Relaxed structures: Cmcm ScSi(010) on R-3m PtCoO2(01-12)

7 cells of ScSi(010) on 6 of PtCoO2(01-12), with [10-2] along [2-1-10]; the film is strained by +2.1% and −0.3% in the plane and −0.2% along its normal. The learned potential PET-MAD placed the film on the substrate, for up to three pairs of terminations. DFT then relaxed up to 6 Å on each side of the interface, with the rest of the substrate held and the rest of the film rigid, and the same atoms of each slab alone.

The interface (30 Co, 60 O, 30 Pt, 42 Sc and 42 Si atoms), relaxed in r2SCAN+rVV10:
204
Lattice="-8.4461 0 0 -2.8154 -12.3164 0 0 0 38.4" pbc="T T F"
O -9.852 -9.903 6.938
O -7.036 -9.903 6.938
O -4.221 -9.903 6.938
O -7.036 -3.745 6.938
O -4.221 -3.745 6.938
O -1.406 -3.745 6.938
Co -8.443 -8.827 7.449
Co -5.628 -8.827 7.449
Co -2.812 -8.827 7.449
Co -8.443 -2.669 7.449
Co -5.628 -2.669 7.449
Co -2.812 -2.669 7.449
Pt -9.852 -11.782 7.493
Pt -7.037 -11.782 7.493
Pt -4.222 -11.782 7.493
Pt -7.037 -5.624 7.493
Pt -4.222 -5.624 7.493
Pt -1.406 -5.624 7.493
O -9.851 -7.594 7.905
O -7.036 -7.594 7.905
O -4.221 -7.594 7.905
O -7.036 -1.436 7.905
O -4.221 -1.436 7.905
O -1.405 -1.436 7.905
O -8.445 -9.224 9.253
O -5.63 -9.224 9.253
O -2.815 -9.224 9.253
O -8.445 -3.066 9.253
O -5.63 -3.066 9.253
O -2.815 -3.066 9.253
Pt -8.447 -11.162 9.797
Pt -5.632 -11.162 9.797
Pt -2.816 -11.162 9.797
Co -9.854 -8.079 9.753
Co -7.038 -8.079 9.753
Co -4.223 -8.079 9.753
Pt -8.447 -5.003 9.797
Pt -5.632 -5.003 9.797
Pt -2.816 -5.003 9.797
Co -7.038 -1.921 9.753
Co -4.223 -1.921 9.753
Co -1.407 -1.921 9.753
O -8.446 -6.94 10.291
O -5.63 -6.94 10.291
O -2.815 -6.94 10.291
O -8.446 -0.782 10.291
O -5.63 -0.782 10.291
O -2.815 -0.782 10.291
O -9.853 -8.589 11.581
O -7.037 -8.589 11.581
O -4.222 -8.589 11.581
O -7.037 -2.43 11.581
O -4.222 -2.43 11.581
O -1.407 -2.43 11.581
Pt -9.854 -10.524 12.103
Pt -7.038 -10.524 12.103
Pt -4.223 -10.524 12.103
Co -8.446 -7.445 12.103
Co -5.631 -7.445 12.103
Co -2.815 -7.445 12.103
Pt -7.038 -4.366 12.103
Pt -4.223 -4.366 12.103
Pt -1.408 -4.366 12.103
Co -8.446 -1.287 12.103
Co -5.631 -1.287 12.103
Co -2.815 -1.287 12.103
O -9.858 -6.294 12.611
O -7.035 -6.296 12.626
O -4.224 -6.295 12.648
O -7.036 -0.137 12.62
O -4.22 -0.136 12.629
O -1.41 -0.138 12.634
O -8.442 -7.942 13.915
O -5.629 -7.947 13.94
O -2.833 -7.944 13.921
O -8.441 -1.781 13.919
O -5.622 -1.789 13.92
O -2.809 -1.794 13.935
Pt -8.409 -9.888 14.399
Pt -2.84 -9.897 14.367
Co -9.867 -6.778 14.435
Pt -8.46 -3.728 14.364
Pt -5.627 -3.741 14.406
Co -7.027 -0.631 14.45
Pt -5.625 -9.882 14.461
Co -7.033 -6.784 14.46
Co -4.239 -6.794 14.498
Pt -2.808 -3.725 14.467
Co -4.217 -0.635 14.465
Co -1.396 -0.639 14.466
O -2.815 -11.802 14.925
O -8.455 -5.627 14.879
O -8.431 -11.801 14.964
O -5.613 -11.808 14.976
O -5.636 -5.644 14.976
O -2.825 -5.647 15.017
O -9.886 -7.293 16.226
O -7.032 -7.282 16.311
O -1.357 -1.157 16.337
O -7 -1.148 16.269
O -4.241 -1.135 16.288
O -4.258 -7.32 16.387
Pt -9.859 -9.221 16.568
Pt -7.06 -3.111 16.727
Pt -7.034 -9.216 16.83
Co -8.49 -6.222 16.798
Pt -4.252 -3.067 16.762
Pt -1.369 -3.098 16.826
Co -11.174 -12.312 16.854
Co -8.449 -12.308 16.864
Pt -4.18 -9.325 16.856
Co -2.826 -6.192 16.896
Co -2.801 -0.03 16.859
Co -5.671 -6.116 16.984
O -7.022 -11.178 17.262
O -9.836 -11.074 17.318
O -4.165 -11.285 17.416
O -7.153 -5.025 17.369
O -4.19 -4.983 17.398
O -1.419 -5.04 17.463
Sc -5.047 -7.833 18.881
Sc -2.921 -4.278 18.887
Sc -1.136 -0.598 18.947
Sc -10.342 -9.707 18.997
Sc -8.237 -5.743 19.045
Sc -6.174 -2.471 19.052
Sc -7.07 -11.232 19.206
Si -7.668 -8.565 19.57
Si -2.468 -6.933 19.644
Si -3.623 -1.569 19.606
Si -9.674 -12.257 19.683
Si -5.622 -5.151 19.784
Si -8.839 -3.194 19.756
Si -4.497 -10.342 19.854
Si -9.261 -7.731 21.224
Si -2.844 -11.29 21.276
Si -6.105 -9.429 21.3
Si -4.018 -6.018 21.26
Si -7.243 -4.192 21.292
Si -2.042 -2.415 21.258
Si -5.232 -0.74 21.289
Sc -8.695 -10.378 21.803
Sc -3.431 -8.632 21.84
Sc -6.668 -6.837 21.824
Sc -1.433 -5.078 21.799
Sc -4.601 -3.363 21.829
Sc -7.863 -1.575 21.846
Sc -5.458 -12.118 21.87
Sc -2.839 -11.253 24.026
Sc -6.057 -9.493 24.026
Sc -9.274 -7.734 24.026
Sc -4.046 -5.975 24.026
Sc -7.263 -4.215 24.026
Sc -2.035 -2.456 24.026
Sc -5.252 -0.696 24.026
Si -5.453 -12.132 24.595
Si -8.67 -10.372 24.595
Si -3.442 -8.613 24.595
Si -6.659 -6.853 24.595
Si -1.431 -5.094 24.595
Si -4.649 -3.334 24.595
Si -7.866 -1.575 24.595
Si -7.062 -11.252 26.193
Si -10.28 -9.493 26.193
Si -5.051 -7.733 26.193
Si -8.269 -5.974 26.193
Si -3.04 -4.214 26.193
Si -6.258 -2.455 26.193
Si -1.03 -0.695 26.193
Sc -9.677 -12.133 26.76
Sc -4.449 -10.373 26.76
Sc -7.666 -8.614 26.76
Sc -2.438 -6.855 26.76
Sc -5.655 -5.095 26.76
Sc -8.873 -3.336 26.76
Sc -3.644 -1.576 26.76
Sc -7.065 -11.252 28.923
Sc -10.283 -9.492 28.923
Sc -5.054 -7.733 28.923
Sc -8.272 -5.973 28.923
Sc -3.043 -4.214 28.923
Sc -6.261 -2.454 28.923
Sc -1.032 -0.695 28.923
Si -9.68 -12.13 29.509
Si -4.451 -10.371 29.509
Si -7.669 -8.612 29.509
Si -2.44 -6.852 29.509
Si -5.658 -5.093 29.509
Si -8.875 -3.333 29.509
Si -3.647 -1.574 29.509
Si -2.841 -11.249 31.104
Si -6.059 -9.49 31.104
Si -9.276 -7.73 31.104
Si -4.048 -5.971 31.104
Si -7.265 -4.211 31.104
Si -2.037 -2.452 31.104
Si -5.254 -0.692 31.104
Sc -5.457 -12.129 31.531
Sc -8.674 -10.37 31.531
Sc -3.446 -8.61 31.531
Sc -6.663 -6.851 31.531
Sc -1.435 -5.091 31.531
Sc -4.652 -3.332 31.531
Sc -7.87 -1.573 31.531

The strained slab of Cmcm ScSi(010) alone (42 Sc and 42 Si atoms), relaxed in r2SCAN+rVV10:
84
Lattice="-8.4461 0 0 -2.8154 -12.3164 0 0 0 25.6" pbc="T T F"
Sc -7.022 -11.249 6.636
Sc -10.24 -9.49 6.636
Sc -5.011 -7.73 6.636
Sc -8.229 -5.971 6.636
Sc -3 -4.211 6.636
Sc -6.218 -2.452 6.636
Sc -0.989 -0.692 6.636
Si -9.637 -12.129 7.013
Si -4.408 -10.37 7.013
Si -7.626 -8.61 7.013
Si -2.397 -6.851 7.013
Si -5.615 -5.091 7.013
Si -8.832 -3.332 7.013
Si -3.604 -1.572 7.013
Si -2.799 -11.249 8.678
Si -6.017 -9.49 8.678
Si -9.234 -7.73 8.678
Si -4.006 -5.971 8.678
Si -7.223 -4.211 8.678
Si -1.995 -2.452 8.678
Si -5.212 -0.692 8.678
Sc -5.413 -12.129 9.237
Sc -8.631 -10.37 9.237
Sc -3.402 -8.61 9.237
Sc -6.62 -6.85 9.237
Sc -1.391 -5.091 9.237
Sc -4.609 -3.332 9.237
Sc -7.827 -1.572 9.237
Sc -2.799 -11.25 11.433
Sc -6.017 -9.49 11.433
Sc -9.234 -7.731 11.433
Sc -4.006 -5.971 11.433
Sc -7.223 -4.212 11.433
Sc -1.995 -2.453 11.433
Sc -5.212 -0.693 11.433
Si -5.413 -12.129 12.001
Si -8.63 -10.369 12.001
Si -3.402 -8.61 12.001
Si -6.62 -6.85 12.001
Si -1.391 -5.091 12.001
Si -4.609 -3.331 12.001
Si -7.826 -1.572 12.001
Si -7.022 -11.249 13.599
Si -10.24 -9.49 13.599
Si -5.011 -7.73 13.599
Si -8.229 -5.971 13.599
Si -3.001 -4.211 13.599
Si -6.218 -2.452 13.599
Si -0.99 -0.692 13.599
Sc -9.637 -12.13 14.166
Sc -4.409 -10.37 14.166
Sc -7.626 -8.611 14.166
Sc -2.398 -6.851 14.166
Sc -5.615 -5.092 14.166
Sc -8.833 -3.332 14.166
Sc -3.604 -1.573 14.166
Sc -7.025 -11.249 16.33
Sc -10.243 -9.489 16.33
Sc -5.014 -7.73 16.33
Sc -8.232 -5.97 16.33
Sc -3.003 -4.211 16.33
Sc -6.221 -2.451 16.33
Sc -0.992 -0.692 16.33
Si -9.64 -12.127 16.916
Si -4.411 -10.368 16.916
Si -7.629 -8.608 16.916
Si -2.4 -6.849 16.916
Si -5.618 -5.09 16.916
Si -8.835 -3.33 16.916
Si -3.607 -1.57 16.916
Si -2.801 -11.246 18.51
Si -6.019 -9.487 18.51
Si -9.236 -7.727 18.51
Si -4.008 -5.968 18.51
Si -7.225 -4.208 18.51
Si -1.997 -2.449 18.51
Si -5.214 -0.689 18.51
Sc -5.417 -12.126 18.937
Sc -8.634 -10.367 18.937
Sc -3.406 -8.607 18.937
Sc -6.623 -6.848 18.937
Sc -1.395 -5.088 18.937
Sc -4.612 -3.329 18.937
Sc -7.83 -1.569 18.937
